Relaxed structures: SrLa2Te2F4

A uniaxial stress strained SrLa2Te2F4 along [001]. Positive strain is tensile. Indices refer to the conventional cell of the ordered crystal (I4/mmm). The atoms and the rest of the lattice relaxed, so that the only stress is the imposed one.

SrLa2Te2F4 (I4/mmm), relaxed in r2SCAN (VASP):
{"group": "I4/mmm", "cell": {"a": 4.244, "c": 21.197}, "sites": [["F", "8g", 0, 0.5, 0.0655], ["La", "4e", 0, 0, 0.3605], ["Sr", "2a", 0, 0, 0], ["Te", "4e", 0, 0, 0.1971]]}

SrLa2Te2F4 (I4/mmm), -1% uniaxial strain along [001], relaxed in HSE06 (VASP):
{"group": "I4/mmm", "cell": {"a": 4.244, "c": 21.019}, "sites": [["F", "8g", 0, 0.5, 0.0662], ["La", "4e", 0, 0, 0.3594], ["Sr", "2a", 0, 0, 0], ["Te", "4e", 0, 0, 0.1985]]}

SrLa2Te2F4 (I4/mmm), -1% uniaxial strain along [001], relaxed in PBEsol (VASP):
{"group": "I4/mmm", "cell": {"a": 4.202, "c": 20.786}, "sites": [["F", "8g", 0, 0.5, 0.0662], ["La", "4e", 0, 0, 0.3599], ["Sr", "2a", 0, 0, 0], ["Te", "4e", 0, 0, 0.1991]]}

SrLa2Te2F4 (I4/mmm), -1% uniaxial strain along [001], relaxed in r2SCAN (VASP):
{"group": "I4/mmm", "cell": {"a": 4.256, "c": 21.003}, "sites": [["F", "8g", 0, 0.5, 0.0656], ["La", "4e", 0, 0, 0.3604], ["Sr", "2a", 0, 0, 0], ["Te", "4e", 0, 0, 0.197]]}

SrLa2Te2F4 (I4/mmm), +1% uniaxial strain along [001], relaxed in HSE06 (VASP):
{"group": "I4/mmm", "cell": {"a": 4.221, "c": 21.443}, "sites": [["F", "8g", 0, 0.5, 0.066], ["La", "4e", 0, 0, 0.3598], ["Sr", "2a", 0, 0, 0], ["Te", "4e", 0, 0, 0.1985]]}

SrLa2Te2F4 (I4/mmm), +1% uniaxial strain along [001], relaxed in PBEsol (VASP):
{"group": "I4/mmm", "cell": {"a": 4.177, "c": 21.205}, "sites": [["F", "8g", 0, 0.5, 0.0661], ["La", "4e", 0, 0, 0.3602], ["Sr", "2a", 0, 0, 0], ["Te", "4e", 0, 0, 0.1994]]}

SrLa2Te2F4 (I4/mmm), +1% uniaxial strain along [001], relaxed in r2SCAN (VASP):
{"group": "I4/mmm", "cell": {"a": 4.231, "c": 21.428}, "sites": [["F", "8g", 0, 0.5, 0.0653], ["La", "4e", 0, 0, 0.3611], ["Sr", "2a", 0, 0, 0], ["Te", "4e", 0, 0, 0.1968]]}

SrLa2Te2F4 (I4/mmm), +2% uniaxial strain along [001], relaxed in HSE06 (VASP):
{"group": "I4/mmm", "cell": {"a": 4.21, "c": 21.655}, "sites": [["F", "8g", 0, 0.5, 0.0659], ["La", "4e", 0, 0, 0.3602], ["Sr", "2a", 0, 0, 0], ["Te", "4e", 0, 0, 0.1984]]}

SrLa2Te2F4 (I4/mmm), +2% uniaxial strain along [001], relaxed in PBEsol (VASP):
{"group": "I4/mmm", "cell": {"a": 4.165, "c": 21.415}, "sites": [["F", "8g", 0, 0.5, 0.066], ["La", "4e", 0, 0, 0.3604], ["Sr", "2a", 0, 0, 0], ["Te", "4e", 0, 0, 0.1994]]}

SrLa2Te2F4 (I4/mmm), +2% uniaxial strain along [001], relaxed in r2SCAN (VASP):
{"group": "I4/mmm", "cell": {"a": 4.219, "c": 21.64}, "sites": [["F", "8g", 0, 0.5, 0.0651], ["La", "4e", 0, 0, 0.3616], ["Sr", "2a", 0, 0, 0], ["Te", "4e", 0, 0, 0.1965]]}

SrLa2Te2F4 (I4/mmm), +2% uniaxial strain along [001], other dimensions held, relaxed in HSE06 (VASP):
{"group": "I4/mmm", "cell": {"a": 4.232, "c": 21.655}, "sites": [["F", "8g", 0, 0.5, 0.0659], ["La", "4e", 0, 0, 0.3601], ["Sr", "2a", 0, 0, 0], ["Te", "4e", 0, 0, 0.1981]]}

SrLa2Te2F4 (I4/mmm), +2% uniaxial strain along [001], other dimensions held, relaxed in PBEsol (VASP):
{"group": "I4/mmm", "cell": {"a": 4.189, "c": 21.415}, "sites": [["F", "8g", 0, 0.5, 0.0661], ["La", "4e", 0, 0, 0.3604], ["Sr", "2a", 0, 0, 0], ["Te", "4e", 0, 0, 0.1991]]}

SrLa2Te2F4 (I4/mmm), +2% uniaxial strain along [001], other dimensions held, relaxed in r2SCAN (VASP):
{"group": "I4/mmm", "cell": {"a": 4.243, "c": 21.64}, "sites": [["F", "8g", 0, 0.5, 0.0651], ["La", "4e", 0, 0, 0.3615], ["Sr", "2a", 0, 0, 0], ["Te", "4e", 0, 0, 0.1962]]}
